Relaxed structures: Im-3m Nb(110) on C2/c SrGa4O7(001)

8 cells of Nb(110) on 1 of SrGa4O7(001), with [1-1-2] along [1-10]; the film is strained by +2.1% and −1.1% in the plane and −0.4% along its normal. The learned potential PET-MAD placed the film on the substrate, for up to three pairs of terminations. DFT then relaxed up to 6 Å on each side of the interface, with the rest of the substrate held and the rest of the film rigid, and the same atoms of each slab alone.

The interface (28 Ga, 40 Nb, 49 O and 7 Sr atoms), relaxed in r2SCAN+rVV10:
124
Lattice="8.1554 0 0 2.9508 7.6028 0 0 0 43.2" pbc="T T F"
O 0.523 1.129 6.973
O 6.069 3.232 7.192
O 4.337 5.759 7.276
O 9.598 6.883 7.555
Ga 3.28 7.075 7.722
Sr 5.221 1.294 7.804
Ga 1.445 2.208 7.95
Ga 5.489 4.641 8.056
O 9.634 3.9 8.431
Ga 8.845 5.499 8.366
O 7.049 5.666 8.713
O 2.806 1.517 8.982
O 3.468 7.36 9.691
O 4.863 4.146 9.779
O 6.196 1.445 10.065
Ga 2.104 0.477 10.349
O 9.13 5.996 10.349
Ga 7.1 0.005 10.639
Sr 2.636 3.819 10.638
Ga 7.239 5.741 10.568
Ga 5.755 3.009 10.875
O 6.227 7.035 11.256
O 7.158 4.127 11.488
O 1.694 1.714 11.67
O 4.652 2.656 12.303
O 7.431 0.219 12.497
O 3.005 4.928 12.78
Ga 0.603 1.399 13.091
Ga 7.419 4.404 13.326
Sr 3.845 0.538 13.362
O 8.235 6.038 13.362
Ga 10.054 6.207 13.397
Ga 4.214 3.872 13.633
O 8.211 2.909 13.944
O 5.795 4.682 14.227
O 1.578 0.551 14.421
O 3.522 2.94 15.049
O 10.411 6.412 15.243
O 5.044 0.582 15.526
Ga 3.836 7.222 15.837
Sr 1.255 2.953 16.108
Ga 6.152 4.886 16.073
O 7.971 5.056 16.108
Ga 8.787 6.69 16.143
Ga 4.497 2.092 16.379
O 5.045 6.165 16.69
O 5.824 3.272 16.973
O 0.447 0.835 17.167
O 3.377 1.783 17.795
O 9.107 6.949 17.989
O 1.73 4.056 18.273
Ga 7.483 0.527 18.583
Ga 6.144 3.531 18.819
O 6.96 5.165 18.854
Ga 8.779 5.335 18.89
Sr 5.521 7.268 18.854
Ga 2.939 2.999 19.125
O 6.936 2.036 19.436
O 4.52 3.809 19.72
O 3.254 7.281 19.913
O 2.263 2.072 20.535
O 9.11 5.581 20.738
O 6.619 7.268 21.154
Ga 2.552 6.348 21.313
Ga 4.877 4.002 21.52
O 6.664 4.224 21.637
Sr 8.142 2.142 21.656
Ga 7.536 5.815 21.74
Ga 3.215 1.267 21.896
O 3.733 5.237 22.143
O 4.598 2.409 22.463
O 10.377 7.543 22.691
O 2.071 1.075 23.297
O 7.908 6.101 23.56
O 8.569 3.292 23.741
Sr 4.541 6.446 24.036
Ga 9.269 7.251 24.104
Ga 4.801 2.737 24.297
O 5.766 4.272 24.672
O 5.72 1.232 24.849
Ga 1.466 2.148 24.752
Ga 7.749 4.562 24.789
O 3.202 3.203 25.127
O 10.357 6.582 25.526
Nb 5.766 1.353 26.942
Nb 5.863 4.223 26.873
Nb 3.099 5.008 26.943
Nb 0.3 0.306 26.987
Nb 3.074 2.219 27.024
Nb 8.686 6.039 27.035
Nb 8.497 3.207 27.204
Nb 5.944 6.995 27.237
Nb 4.461 3.187 29.312
Nb 4.526 6.016 29.336
Nb 10.015 7.001 29.314
Nb 4.376 0.354 29.358
Nb 1.656 1.268 29.404
Nb 7.137 2.268 29.359
Nb 1.775 4.124 29.351
Nb 7.235 5.106 29.402
Nb 0.282 0.337 31.638
Nb 5.748 1.288 31.638
Nb 3.058 2.238 31.638
Nb 8.524 3.188 31.638
Nb 5.835 4.139 31.638
Nb 3.146 5.089 31.638
Nb 8.611 6.04 31.638
Nb 5.922 6.99 31.638
Nb 4.356 0.338 33.979
Nb 1.667 1.288 33.979
Nb 7.133 2.239 33.979
Nb 4.443 3.189 33.979
Nb 1.754 4.139 33.979
Nb 7.22 5.09 33.979
Nb 4.53 6.04 33.979
Nb 9.996 6.99 33.979
Nb 0.275 0.334 36.196
Nb 5.741 1.284 36.196
Nb 3.051 2.235 36.196
Nb 8.517 3.185 36.196
Nb 5.828 4.136 36.196
Nb 3.138 5.086 36.196
Nb 8.604 6.036 36.196
Nb 5.915 6.987 36.196

The slab of C2/c SrGa4O7(001) alone (28 Ga, 49 O and 7 Sr atoms), relaxed in r2SCAN+rVV10:
84
Lattice="8.1554 0 0 2.9508 7.6028 0 0 0 32" pbc="T T F"
O 0.523 1.129 6.965
O 6.069 3.232 7.184
O 4.337 5.759 7.268
O 9.598 6.883 7.546
Ga 3.28 7.075 7.713
Sr 5.221 1.294 7.795
Ga 1.445 2.208 7.942
Ga 5.489 4.641 8.047
O 9.634 3.9 8.423
Ga 8.845 5.499 8.357
O 7.049 5.666 8.705
O 2.806 1.517 8.973
O 3.468 7.36 9.683
O 4.863 4.146 9.77
O 6.196 1.445 10.057
Ga 2.104 0.477 10.341
O 9.13 5.996 10.341
Ga 7.1 0.005 10.63
Sr 2.636 3.819 10.629
Ga 7.239 5.741 10.56
Ga 5.755 3.009 10.866
O 6.227 7.035 11.248
O 7.158 4.127 11.48
O 1.694 1.714 11.662
O 4.652 2.656 12.294
O 7.431 0.219 12.488
O 3.005 4.928 12.772
Ga 0.603 1.399 13.082
Ga 7.419 4.404 13.318
Sr 3.845 0.538 13.354
O 8.235 6.038 13.354
Ga 10.054 6.207 13.389
Ga 4.214 3.872 13.625
O 8.211 2.909 13.935
O 5.795 4.682 14.219
O 1.578 0.551 14.413
O 3.522 2.94 15.04
O 10.411 6.412 15.234
O 5.044 0.582 15.518
Ga 3.836 7.222 15.828
Sr 1.255 2.953 16.1
Ga 6.152 4.886 16.064
O 7.971 5.056 16.1
Ga 8.787 6.69 16.135
Ga 4.497 2.092 16.371
O 5.045 6.165 16.681
O 5.824 3.272 16.965
O 0.447 0.835 17.159
O 3.377 1.783 17.787
O 9.107 6.949 17.98
O 1.73 4.056 18.264
Ga 7.483 0.527 18.574
Ga 6.144 3.531 18.81
O 6.96 5.165 18.846
Sr 5.521 7.268 18.846
Ga 8.779 5.335 18.881
Ga 2.939 2.999 19.117
O 6.936 2.036 19.427
O 4.52 3.809 19.711
O 3.254 7.281 19.905
O 2.3 2.159 20.612
O 9.135 5.573 20.719
O 6.791 7.418 20.864
Ga 2.564 6.352 21.332
Ga 4.9 3.986 21.524
Ga 7.461 5.879 21.528
Sr 8.11 2.061 21.641
O 6.698 4.228 21.55
Ga 3.362 1.248 21.855
O 3.74 5.215 22.167
O 4.744 2.4 22.485
O 10.365 7.483 22.752
O 2.2 1.079 23.279
O 7.584 6.359 23.299
O 8.635 3.271 23.781
Ga 9.034 7.314 24.046
Ga 2.114 2.67 24.118
Ga 5.22 2.785 24.38
Ga 7.865 4.826 24.4
Sr 3.8 5.851 24.468
O 6.083 4.392 24.687
O 3.517 3.42 24.886
O 5.839 1.226 24.956
O 9.403 5.759 25.026

The strained slab of Im-3m Nb(110) alone (40 Nb atoms), relaxed in r2SCAN+rVV10:
40
Lattice="8.1554 0 0 2.9508 7.6028 0 0 0 22.4" pbc="T T F"
Nb 0.275 0.334 6.643
Nb 5.742 1.286 6.643
Nb 3.051 2.235 6.643
Nb 8.518 3.184 6.642
Nb 5.83 4.135 6.643
Nb 3.137 5.086 6.643
Nb 8.605 6.035 6.642
Nb 5.917 6.985 6.644
Nb 4.358 0.337 8.894
Nb 1.669 1.287 8.895
Nb 7.135 2.237 8.895
Nb 4.445 3.188 8.895
Nb 1.756 4.138 8.895
Nb 7.222 5.088 8.895
Nb 4.532 6.039 8.895
Nb 9.998 6.989 8.895
Nb 0.283 0.339 11.2
Nb 5.749 1.289 11.2
Nb 3.06 2.24 11.2
Nb 8.526 3.19 11.2
Nb 5.837 4.14 11.2
Nb 3.147 5.09 11.2
Nb 8.613 6.041 11.2
Nb 5.924 6.991 11.2
Nb 4.358 0.339 13.541
Nb 1.668 1.29 13.541
Nb 7.134 2.24 13.541
Nb 4.445 3.19 13.541
Nb 1.755 4.141 13.541
Nb 7.222 5.091 13.541
Nb 4.532 6.041 13.541
Nb 9.998 6.992 13.541
Nb 0.276 0.336 15.758
Nb 5.742 1.286 15.758
Nb 3.053 2.236 15.758
Nb 8.519 3.187 15.758
Nb 5.829 4.137 15.758
Nb 3.14 5.087 15.758
Nb 8.606 6.038 15.758
Nb 5.917 6.988 15.758
